Relaxed structures from a DFT study of S on Ru's site at the I2 stacking fault on (0001) in Ru (P63/mmc)

They can include metastable forms and reference structures, such as a clean host or a free molecule. Learned potentials proposed many of the starting structures, and made any amorphous part.

A guest at one site (Ru143S), relaxed in r2SCAN:
144
Lattice="8.1128 -4.6839 0 0 9.3679 0 -1.3521 -0.7807 25.6536" pbc="T T T"
Ru 6.766 -3.906 2.082
Ru 2.709 -1.562 2.079
Ru 5.415 -1.564 2.082
Ru 1.36 0.777 2.101
Ru 4.061 0.778 2.08
Ru 6.765 0.781 2.079
Ru 0.006 3.12 2.081
Ru 2.707 3.121 2.087
Ru 5.412 3.12 2.083
Ru 1.357 5.464 2.084
Ru 4.06 5.462 2.079
Ru 0.003 7.808 2.087
Ru 4.071 -2.345 4.209
Ru 6.775 -2.345 4.21
Ru 0.023 -0.006 4.198
Ru 2.71 -0.001 4.194
Ru 5.421 -0.006 4.209
Ru 1.37 2.33 4.196
Ru 4.061 2.337 4.218
Ru 6.762 2.34 4.208
Ru 0.002 4.691 4.213
Ru 2.71 4.688 4.209
Ru 5.408 4.683 4.212
Ru 1.363 7.031 4.217
Ru 6.732 -3.899 6.349
Ru 2.718 -1.589 6.342
Ru 4.085 0.781 6.342
Ru 2.743 3.153 6.35
Ru -0.007 7.755 6.349
Ru 5.411 -1.564 6.355
Ru 6.743 0.794 6.36
Ru -0.019 3.144 6.351
Ru 5.416 3.125 6.355
Ru 1.352 5.457 6.353
Ru 4.035 5.471 6.361
S 1.066 0.946 6.707
Ru 4.055 -2.333 8.476
Ru 6.751 -2.335 8.482
Ru -0.046 -0.021 8.504
Ru 2.69 0.01 8.454
Ru 5.399 -0.003 8.475
Ru 4.059 2.343 8.467
Ru 6.753 2.349 8.483
Ru 1.348 2.391 8.507
Ru -0.009 4.697 8.479
Ru 2.694 4.689 8.482
Ru 5.394 4.687 8.48
Ru 1.353 7.026 8.467
Ru 6.731 -3.903 10.626
Ru 2.687 -1.557 10.6
Ru 5.391 -1.561 10.607
Ru 1.343 0.774 10.596
Ru 4.036 0.775 10.597
Ru 6.744 0.78 10.613
Ru -0.024 3.133 10.627
Ru 2.697 3.132 10.628
Ru 5.388 3.121 10.608
Ru 1.335 5.467 10.604
Ru 4.039 5.461 10.614
Ru -0.017 7.795 10.629
Ru 5.409 -3.114 12.842
Ru 1.352 -0.775 12.839
Ru 4.062 -0.774 12.833
Ru 6.762 -0.772 12.841
Ru -0.004 1.571 12.84
Ru 2.707 1.571 12.841
Ru 5.403 1.568 12.835
Ru 1.356 3.913 12.835
Ru 4.055 3.91 12.838
Ru 6.765 3.91 12.836
Ru -0.001 6.254 12.842
Ru 2.705 6.258 12.836
Ru 4.048 -2.338 14.972
Ru 6.755 -2.341 14.97
Ru -0.006 0.002 14.971
Ru 2.697 0.002 14.969
Ru 5.401 0.002 14.973
Ru 1.345 2.343 14.968
Ru 4.049 2.343 14.971
Ru 6.752 2.343 14.971
Ru -0.007 4.685 14.973
Ru 2.697 4.687 14.973
Ru 5.401 4.686 14.973
Ru 1.345 7.029 14.97
Ru 5.404 -3.12 17.083
Ru 1.347 -0.778 17.082
Ru 4.051 -0.778 17.083
Ru 6.755 -0.779 17.082
Ru -0.004 1.562 17.083
Ru 2.698 1.563 17.083
Ru 5.404 1.562 17.082
Ru 1.348 3.905 17.082
Ru 4.051 3.906 17.082
Ru 6.757 3.906 17.082
Ru -0.005 6.248 17.083
Ru 2.699 6.246 17.082
Ru 4.05 -2.342 19.22
Ru 6.755 -2.342 19.219
Ru -0.006 -0.001 19.227
Ru 2.699 0 19.219
Ru 5.402 -0.001 19.221
Ru 1.346 2.342 19.219
Ru 4.051 2.342 19.218
Ru 6.755 2.342 19.219
Ru -0.005 4.684 19.22
Ru 2.698 4.683 19.221
Ru 5.403 4.683 19.219
Ru 1.347 7.025 19.219
Ru 5.405 -3.123 21.353
Ru 1.349 -0.781 21.351
Ru 4.054 -0.781 21.353
Ru 6.757 -0.781 21.353
Ru -0.002 1.561 21.35
Ru 2.702 1.561 21.354
Ru 5.406 1.561 21.352
Ru 1.35 3.902 21.352
Ru 4.054 3.903 21.353
Ru 6.759 3.903 21.35
Ru -0.003 6.244 21.354
Ru 2.702 6.244 21.353
Ru 4.056 -2.344 23.481
Ru 6.758 -2.345 23.476
Ru -0.001 -0.001 23.49
Ru 2.702 -0.002 23.476
Ru 5.407 -0.001 23.482
Ru 1.35 2.339 23.477
Ru 4.053 2.339 23.48
Ru 6.76 2.341 23.477
Ru -0.001 4.683 23.48
Ru 2.703 4.682 23.482
Ru 5.408 4.682 23.477
Ru 1.349 7.024 23.476
Ru 5.415 -3.124 25.615
Ru -1.347 -0.781 25.607
Ru 1.356 -0.781 25.607
Ru 4.06 -0.781 25.606
Ru 0.005 1.561 25.607
Ru 2.706 1.56 25.615
Ru 5.413 1.561 25.605
Ru -1.349 3.904 25.606
Ru 1.356 3.902 25.606
Ru 4.06 3.903 25.606
Ru 0.004 6.246 25.616
Ru 2.708 6.244 25.606

A guest at one site (Ru143S), relaxed in r2SCAN:
144
Lattice="8.1128 -4.6839 0 0 9.3679 0 -1.3521 -0.7807 25.6536" pbc="T T T"
Ru 6.743 -3.905 2.086
Ru 2.712 -1.621 2.087
Ru 5.404 -1.555 2.086
Ru 4.116 0.79 2.087
Ru 6.804 0.792 2.088
S 1.776 1.026 2.119
Ru 5.414 3.126 2.087
Ru -0.048 3.16 2.087
Ru 2.742 3.169 2.087
Ru 1.355 5.458 2.086
Ru 4.088 5.497 2.088
Ru -0.011 7.793 2.086
Ru 4.063 -2.337 4.231
Ru 6.764 -2.348 4.22
Ru -0.01 -0.006 4.242
Ru 2.702 -0.004 4.22
Ru 5.425 0.004 4.23
Ru 1.348 2.342 4.22
Ru 4.063 2.346 4.239
Ru 6.762 2.346 4.228
Ru 0.007 4.687 4.231
Ru 2.715 4.697 4.23
Ru 5.412 4.684 4.228
Ru 1.349 7.032 4.22
Ru 1.351 0.78 6.342
Ru 6.762 -3.902 6.363
Ru 2.703 -1.562 6.364
Ru 5.409 -1.563 6.361
Ru 4.056 0.781 6.364
Ru 6.766 0.781 6.366
Ru -0.001 3.122 6.364
Ru 2.704 3.123 6.364
Ru 5.408 3.123 6.362
Ru 1.35 5.466 6.361
Ru 4.059 5.469 6.366
Ru 0.002 7.807 6.363
Ru 4.057 -2.341 8.476
Ru 6.763 -2.342 8.469
Ru 0.003 0.002 8.473
Ru 2.703 0 8.473
Ru 5.409 0.001 8.475
Ru 1.352 2.341 8.473
Ru 4.055 2.342 8.468
Ru 6.763 2.344 8.475
Ru 0.001 4.684 8.476
Ru 2.705 4.684 8.475
Ru 5.411 4.685 8.475
Ru 1.353 7.028 8.469
Ru 6.756 -3.912 10.609
Ru 2.698 -1.566 10.613
Ru 5.399 -1.561 10.606
Ru 1.343 0.775 10.593
Ru 4.049 0.772 10.608
Ru 6.753 0.775 10.603
Ru -0.007 3.12 10.613
Ru 2.693 3.121 10.608
Ru 5.401 3.118 10.61
Ru 1.347 5.457 10.606
Ru 4.047 5.461 10.603
Ru -0.01 7.807 10.609
Ru 5.419 -3.117 12.839
Ru 1.364 -0.781 12.837
Ru 4.064 -0.778 12.832
Ru 6.771 -0.779 12.834
Ru 0.005 1.572 12.837
Ru 2.714 1.567 12.837
Ru 5.412 1.569 12.834
Ru 1.358 3.909 12.832
Ru 4.065 3.903 12.834
Ru 6.766 3.907 12.831
Ru 0.01 6.252 12.839
Ru 2.711 6.254 12.834
Ru 4.055 -2.343 14.968
Ru 6.76 -2.343 14.967
Ru -0.002 -0.001 14.97
Ru 2.702 0 14.968
Ru 5.406 -0.002 14.969
Ru 1.351 2.341 14.968
Ru 4.054 2.341 14.968
Ru 6.76 2.341 14.967
Ru -0.002 4.684 14.968
Ru 2.702 4.683 14.969
Ru 5.407 4.684 14.967
Ru 1.35 7.026 14.967
Ru 5.408 -3.123 17.082
Ru 1.351 -0.78 17.079
Ru 4.056 -0.78 17.08
Ru 6.759 -0.781 17.08
Ru 0 1.56 17.079
Ru 2.703 1.561 17.081
Ru 5.409 1.56 17.08
Ru 1.352 3.903 17.08
Ru 4.055 3.904 17.08
Ru 6.761 3.904 17.077
Ru 0 6.245 17.082
Ru 2.703 6.244 17.08
Ru 4.054 -2.344 19.217
Ru 6.756 -2.345 19.215
Ru -0.003 -0.001 19.232
Ru 2.7 -0.002 19.217
Ru 5.405 -0.002 19.221
Ru 1.348 2.339 19.217
Ru 4.051 2.339 19.216
Ru 6.757 2.341 19.216
Ru -0.003 4.683 19.217
Ru 2.701 4.682 19.221
Ru 5.406 4.682 19.216
Ru 1.347 7.024 19.215
Ru 6.758 -0.782 21.349
Ru 5.406 1.561 21.35
Ru 4.054 3.902 21.35
Ru 2.701 6.244 21.349
Ru 5.408 -3.124 21.359
Ru 1.35 -0.783 21.354
Ru 4.055 -0.781 21.35
Ru -0.003 1.561 21.354
Ru 2.7 1.559 21.36
Ru 1.351 3.902 21.35
Ru 6.76 3.903 21.352
Ru -0.002 6.246 21.359
Ru 4.054 -2.345 23.481
Ru 6.758 -2.344 23.481
Ru -0.005 -0.002 23.499
Ru 2.702 -0.002 23.479
Ru 5.41 -0.002 23.477
Ru 1.348 2.341 23.479
Ru 4.054 2.341 23.48
Ru 6.759 2.34 23.478
Ru -0.004 4.684 23.481
Ru 2.703 4.686 23.477
Ru 5.406 4.683 23.478
Ru 1.349 7.025 23.481
Ru 2.71 -3.12 25.601
Ru 5.411 -3.129 25.612
Ru 1.343 -0.784 25.612
Ru 4.071 -0.778 25.603
Ru -0.008 1.555 25.612
Ru 2.708 1.564 25.593
Ru 5.407 1.563 25.603
Ru -1.347 3.907 25.601
Ru 1.361 3.915 25.603
Ru 4.057 3.902 25.603
Ru 6.752 3.898 25.59
Ru -0.004 6.251 25.612

A guest at one site (Ru143S), relaxed in r2SCAN:
144
Lattice="8.1128 -4.6839 0 0 9.3679 0 -1.3521 -0.7807 25.6536" pbc="T T T"
S -0.004 0.419 0.21
Ru 6.734 -3.883 2.106
Ru 2.702 -1.563 2.083
Ru 5.403 -1.545 2.096
Ru 1.38 0.799 2.102
Ru 4.054 0.792 2.096
Ru 6.767 0.788 2.09
Ru 0 3.137 2.102
Ru 2.71 3.138 2.095
Ru 5.41 3.121 2.083
Ru 1.346 5.471 2.091
Ru 4.059 5.475 2.096
Ru 0 7.811 2.087
Ru 4.057 -2.335 4.223
Ru 6.763 -2.328 4.235
Ru 0.002 0.005 4.212
Ru 2.712 0.001 4.233
Ru 5.409 0.013 4.226
Ru 4.06 2.349 4.226
Ru 1.354 2.355 4.232
Ru 6.764 2.353 4.216
Ru 0.002 4.693 4.223
Ru 2.708 4.696 4.226
Ru 5.403 4.686 4.234
Ru 1.355 7.039 4.219
Ru 6.759 -3.9 6.362
Ru 2.702 -1.556 6.36
Ru 5.405 -1.554 6.363
Ru 1.352 0.785 6.362
Ru 4.057 0.786 6.363
Ru 6.76 0.789 6.36
Ru 0 3.129 6.362
Ru 2.704 3.13 6.363
Ru 5.411 3.127 6.359
Ru 1.351 5.471 6.359
Ru 4.054 5.47 6.364
Ru -0.002 7.812 6.364
Ru 4.056 -2.336 8.475
Ru 6.761 -2.335 8.474
Ru 0.001 0.006 8.468
Ru 2.705 0.005 8.476
Ru 5.409 0.006 8.472
Ru 1.352 2.348 8.474
Ru 4.058 2.348 8.475
Ru 6.762 2.348 8.474
Ru 0 4.689 8.473
Ru 2.704 4.69 8.472
Ru 5.41 4.689 8.476
Ru 1.353 7.031 8.474
Ru 6.751 -3.902 10.605
Ru 2.694 -1.561 10.605
Ru 5.4 -1.562 10.605
Ru 1.344 0.78 10.608
Ru 4.048 0.781 10.606
Ru 6.754 0.78 10.606
Ru -0.01 3.121 10.606
Ru 2.696 3.122 10.606
Ru 5.398 3.122 10.605
Ru 1.343 5.464 10.604
Ru 4.049 5.464 10.607
Ru -0.008 7.804 10.608
Ru 5.413 -3.115 12.834
Ru 1.36 -0.774 12.833
Ru 4.066 -0.774 12.836
Ru 6.768 -0.773 12.835
Ru 0.008 1.568 12.833
Ru 2.709 1.566 12.831
Ru 5.417 1.566 12.834
Ru 1.362 3.909 12.836
Ru 4.063 3.91 12.834
Ru 6.773 3.911 12.843
Ru 2.714 6.25 12.835
Ru 0.007 6.25 12.833
Ru 4.055 -2.341 14.967
Ru 6.76 -2.342 14.968
Ru -0.002 -0.001 14.966
Ru 2.703 0 14.967
Ru 5.407 0 14.966
Ru 1.351 2.342 14.968
Ru 4.055 2.342 14.968
Ru 6.76 2.343 14.964
Ru -0.001 4.683 14.967
Ru 2.703 4.684 14.966
Ru 5.407 4.683 14.964
Ru 1.351 7.026 14.968
Ru 5.409 -3.123 17.075
Ru 1.351 -0.782 17.075
Ru 4.056 -0.781 17.079
Ru 6.76 -0.784 17.078
Ru -0.001 1.56 17.076
Ru 2.706 1.561 17.078
Ru 5.409 1.561 17.075
Ru 1.353 3.903 17.079
Ru 4.057 3.902 17.076
Ru 6.761 3.903 17.09
Ru 0 6.244 17.074
Ru 2.703 6.245 17.078
Ru 4.053 -2.346 19.214
Ru 6.758 -2.35 19.225
Ru -0.002 -0.005 19.218
Ru 2.701 -0.004 19.213
Ru 5.406 -0.004 19.214
Ru 1.35 2.338 19.214
Ru 4.056 2.34 19.225
Ru 6.758 2.338 19.216
Ru -0.003 4.679 19.214
Ru 2.702 4.68 19.214
Ru 5.405 4.679 19.217
Ru 1.347 7.024 19.225
Ru 5.406 -3.128 21.347
Ru 4.053 -0.782 21.345
Ru 6.76 -0.786 21.35
Ru 0 1.556 21.348
Ru 5.407 1.555 21.346
Ru 1.353 3.901 21.344
Ru -0.001 6.24 21.343
Ru 1.35 -0.783 21.354
Ru 2.704 1.557 21.35
Ru 4.056 3.901 21.355
Ru 6.759 3.895 21.366
Ru 2.702 6.242 21.351
Ru 6.758 -2.353 23.466
Ru 4.05 -2.336 23.474
Ru -0.007 -0.022 23.467
Ru 2.704 -0.001 23.471
Ru 5.408 -0.01 23.471
Ru 1.354 2.348 23.474
Ru 4.062 2.337 23.481
Ru 6.759 2.333 23.452
Ru -0.003 4.673 23.471
Ru 2.699 4.683 23.471
Ru 5.412 4.664 23.466
Ru 1.341 7.021 23.48
Ru 2.714 -3.126 25.607
Ru 5.396 -3.082 25.606
Ru 1.406 -0.802 25.606
Ru 4.05 -0.745 25.61
Ru 5.402 1.543 25.6
Ru 0.016 1.601 25.605
Ru 2.698 1.558 25.607
Ru -1.35 3.904 25.607
Ru 1.362 3.938 25.61
Ru 4.008 3.883 25.606
Ru 0.012 6.225 25.6
